Relaxed structures: P63/mmc Lu(0001) on R-3c Al2O3(01-12)

9 cells of Lu(0001) on 4 of Al2O3(01-12), with [2-1-10] along [01-1-1]; the film is strained by +4.5% and −2.6% in the plane and −0.4% along its normal. The learned potential PET-MAD placed the film on the substrate, for up to three pairs of terminations. DFT then relaxed up to 6 Å on each side of the interface, with the rest of the substrate held and the rest of the film rigid, and the same atoms of each slab alone.

The interface (Al80Lu45O120), relaxed in r2SCAN+rVV10:
245
Lattice="0 10.229 0 -9.4981 -5.1145 0 0 0 43.2" pbc="T T F"
O -5.515 -1.54 7.256
O -6.357 1.017 7.254
O -1.608 1.017 7.254
O -5.515 3.574 7.256
O -0.766 3.575 7.256
O -6.357 6.132 7.254
O -1.608 6.132 7.254
O -0.766 8.689 7.256
Al -6.988 -2.434 7.663
Al -4.884 0.123 7.663
Al -0.135 0.123 7.663
Al -6.988 2.68 7.663
Al -2.239 2.68 7.663
Al -4.884 5.237 7.663
Al -0.135 5.237 7.663
Al -2.239 7.795 7.663
O -8.568 -3.517 8.169
O -8.053 -0.961 8.169
O -3.304 -0.961 8.169
O -8.568 1.597 8.169
O -3.819 1.597 8.169
O -8.053 4.154 8.169
O -3.304 4.154 8.169
O -3.819 6.712 8.169
Al -9.48 -2.083 8.945
Al -4.731 -2.083 8.945
Al -7.141 0.474 8.944
Al -2.392 0.474 8.944
Al -9.48 3.032 8.945
Al -4.731 3.032 8.945
Al -7.141 5.589 8.944
Al -2.392 5.589 8.944
O -6.388 -2.823 9.393
O -5.484 -0.265 9.394
O -0.735 -0.265 9.394
O -6.388 2.291 9.393
O -1.639 2.291 9.393
O -5.484 4.849 9.394
O -0.735 4.849 9.394
O -1.639 7.406 9.393
O -8.762 -1.997 10.671
O -4.013 -1.997 10.671
O -7.86 0.562 10.67
O -3.111 0.562 10.67
O -8.762 3.118 10.671
O -4.013 3.118 10.671
O -7.86 5.676 10.67
O -3.111 5.676 10.67
Al -7.122 -2.767 11.056
Al -4.75 -0.209 11.057
Al -7.122 2.348 11.056
Al -2.373 2.348 11.056
Al -4.75 4.905 11.057
Al -0.001 4.905 11.057
Al -2.373 7.463 11.056
Al -0.001 10.02 11.057
O -6.203 -1.324 11.764
O -5.669 1.233 11.764
O -0.92 1.233 11.764
O -6.203 3.791 11.764
O -1.454 3.791 11.764
O -5.669 6.348 11.764
O -0.92 6.348 11.764
O -1.454 8.905 11.764
Al -4.749 -2.439 12.472
Al -7.124 0.119 12.472
Al -2.375 0.119 12.472
Al -4.749 2.676 12.472
Al 0 2.676 12.472
Al -7.124 5.233 12.472
Al -2.375 5.233 12.472
Al 0 7.79 12.472
O -7.851 -3.206 12.827
O -8.771 -0.649 12.827
O -4.022 -0.649 12.827
O -7.851 1.909 12.827
O -3.102 1.909 12.827
O -8.771 4.466 12.827
O -4.022 4.466 12.827
O -3.102 7.023 12.827
O -5.476 -2.352 14.173
O -6.396 0.206 14.173
O -1.647 0.206 14.173
O -5.476 2.763 14.173
O -0.727 2.763 14.173
O -6.396 5.32 14.173
O -1.647 5.32 14.173
O -0.727 7.878 14.173
Al -7.124 -3.119 14.528
Al -4.749 -0.561 14.528
Al -7.124 1.996 14.528
Al -2.375 1.996 14.528
Al -4.749 4.553 14.528
Al 0 4.553 14.528
Al -2.375 7.11 14.528
Al 0 9.668 14.528
O -8.578 -4.234 15.236
O -8.044 -1.676 15.236
O -3.295 -1.676 15.236
O -8.578 0.881 15.236
O -3.829 0.881 15.236
O -8.044 3.438 15.236
O -3.295 3.438 15.236
O -3.829 5.995 15.236
Al -7.124 -0.234 15.944
Al -2.375 -0.234 15.944
Al -4.749 2.323 15.944
Al 0 2.323 15.944
Al -7.124 4.881 15.944
Al -2.375 4.881 15.944
Al -4.749 7.438 15.944
Al 0 7.438 15.944
O -5.476 -1.001 16.299
O -6.396 1.556 16.299
O -1.647 1.556 16.299
O -5.476 4.113 16.299
O -0.727 4.114 16.299
O -6.396 6.671 16.299
O -1.647 6.671 16.299
O -0.727 9.228 16.299
O -8.771 -2.704 17.645
O -7.851 -0.147 17.645
O -3.102 -0.147 17.645
O -8.771 2.411 17.645
O -4.022 2.411 17.645
O -7.851 4.968 17.645
O -3.102 4.968 17.645
O -4.022 7.525 17.645
Al -7.124 -3.471 18
Al -4.749 -0.914 18
Al -7.124 1.643 18
Al -2.375 1.643 18
Al -4.749 4.201 18
Al 0 4.201 18
Al -2.375 6.758 18
Al 0 9.315 18
O -6.207 -2.028 18.708
O -5.671 0.526 18.705
O -0.912 0.53 18.708
O -6.21 3.086 18.708
O -1.455 3.089 18.706
O -5.671 5.643 18.708
O -0.917 5.647 18.713
O -1.45 8.198 18.716
Al -9.487 -3.136 19.423
Al -7.134 -0.581 19.421
Al -2.373 -0.59 19.412
Al -9.495 1.973 19.433
Al -4.757 1.961 19.416
Al -7.126 4.527 19.425
Al -2.373 4.527 19.411
Al -4.744 7.084 19.404
O -7.853 -3.921 19.806
O -4.019 -1.358 19.78
O -8.769 -1.349 19.784
O -7.862 1.208 19.789
O -3.096 1.199 19.751
O -8.767 3.761 19.802
O -4.03 3.761 19.754
O -3.093 6.325 19.774
O -6.436 -0.484 21.114
O -1.629 -0.499 21.104
O -5.502 2.038 21.115
O -0.694 2.078 21.109
O -6.412 4.604 21.127
O -1.637 4.626 21.114
O -5.465 7.175 21.089
O -0.712 7.18 21.16
Al -4.824 -1.239 21.448
Al -2.317 1.316 21.414
Al -4.768 3.82 21.44
Al -7.128 1.25 21.509
Al -9.489 3.849 21.506
Al -0.007 3.842 21.501
Al -7.112 6.396 21.509
Al -2.342 6.379 21.47
O -3.842 0.162 22.121
O -3.293 2.711 22.064
O -3.816 5.271 22.138
O -8.056 -2.403 22.236
O -8.583 0.177 22.249
O -8.039 2.719 22.275
O -8.572 5.246 22.348
O -3.236 7.813 22.259
Al -4.7 6.769 22.807
Al -2.412 -0.801 22.871
Al -4.689 1.628 22.921
Al -2.462 4.122 22.851
Al -9.473 -3.426 23.047
Al -7.008 4.179 22.97
Al -0.026 6.767 22.972
Al -7.195 -0.977 23.071
O -5.474 -1.714 23.178
O -1.638 0.878 23.164
O -5.402 3.378 23.213
O -6.293 5.961 23.214
O -0.785 3.43 23.291
O -1.663 5.934 23.316
O -0.829 8.52 23.338
O -6.346 0.789 23.383
Lu -2.363 7.488 24.895
Lu -4.973 -0.599 24.999
Lu -9.125 4.339 25.046
Lu -2.225 1.382 25.164
Lu -1.154 4.708 25.202
Lu -7.607 1.144 25.255
Lu -4.772 3.315 25.294
Lu -5.982 6.288 25.307
Lu -8.372 -2.259 25.834
Lu -3.415 5.89 27.771
Lu -0.183 7.542 27.801
Lu -3.098 -0.853 27.877
Lu -6.68 4.266 27.861
Lu -6.188 0.943 28.086
Lu -0.109 0.877 28.07
Lu -6.324 -2.419 28.185
Lu -3.124 2.606 28.181
Lu -0.067 4.35 28.261
Lu -8.435 -2.534 30.772
Lu -5.269 -0.83 30.772
Lu -8.435 0.875 30.772
Lu -2.103 0.875 30.772
Lu -5.269 2.58 30.772
Lu -8.435 4.285 30.772
Lu -2.103 4.285 30.772
Lu -5.269 5.99 30.772
Lu -2.103 7.695 30.772
Lu -6.422 -2.538 33.471
Lu -3.256 -0.833 33.471
Lu -6.422 0.872 33.471
Lu -0.089 0.872 33.471
Lu -3.256 2.577 33.471
Lu -6.422 4.282 33.471
Lu -0.089 4.282 33.471
Lu -3.256 5.987 33.471
Lu -0.089 7.691 33.471
Lu -8.453 -2.542 36.085
Lu -5.287 -0.837 36.085
Lu -8.453 0.867 36.085
Lu -2.121 0.867 36.085
Lu -5.287 2.572 36.085
Lu -8.453 4.277 36.085
Lu -2.121 4.277 36.085
Lu -5.287 5.982 36.085
Lu -2.121 7.687 36.085

The strained slab of P63/mmc Lu(0001) alone (Lu45), relaxed in r2SCAN+rVV10:
45
Lattice="0 10.229 0 -9.4981 -5.1145 0 0 0 24" pbc="T T F"
Lu -8.333 -2.336 6.619
Lu -5.167 -0.631 6.619
Lu -8.333 1.074 6.619
Lu -2.001 1.074 6.619
Lu -5.167 2.779 6.619
Lu -8.333 4.483 6.619
Lu -2.001 4.483 6.619
Lu -5.167 6.188 6.619
Lu -2.001 7.893 6.619
Lu -9.487 -4.039 9.28
Lu -6.321 -2.334 9.28
Lu -9.487 -0.629 9.28
Lu -3.155 -0.629 9.28
Lu -6.321 1.075 9.28
Lu -9.487 2.78 9.28
Lu -3.155 2.78 9.28
Lu -6.321 4.485 9.28
Lu -3.155 6.19 9.28
Lu -8.341 -2.338 12
Lu -5.175 -0.633 12
Lu -8.341 1.071 12
Lu -2.009 1.071 12
Lu -5.175 2.776 12
Lu -8.341 4.481 12
Lu -2.009 4.481 12
Lu -5.175 6.186 12
Lu -2.009 7.891 12
Lu -9.494 -4.046 14.699
Lu -6.328 -2.341 14.699
Lu -9.494 -0.637 14.699
Lu -3.162 -0.637 14.699
Lu -6.328 1.068 14.699
Lu -9.494 2.773 14.699
Lu -3.162 2.773 14.699
Lu -6.328 4.478 14.699
Lu -3.162 6.183 14.699
Lu -8.359 -2.346 17.313
Lu -5.193 -0.641 17.313
Lu -8.359 1.064 17.313
Lu -2.027 1.064 17.313
Lu -5.193 2.769 17.313
Lu -8.359 4.473 17.313
Lu -2.027 4.473 17.313
Lu -5.193 6.178 17.313
Lu -2.027 7.883 17.313
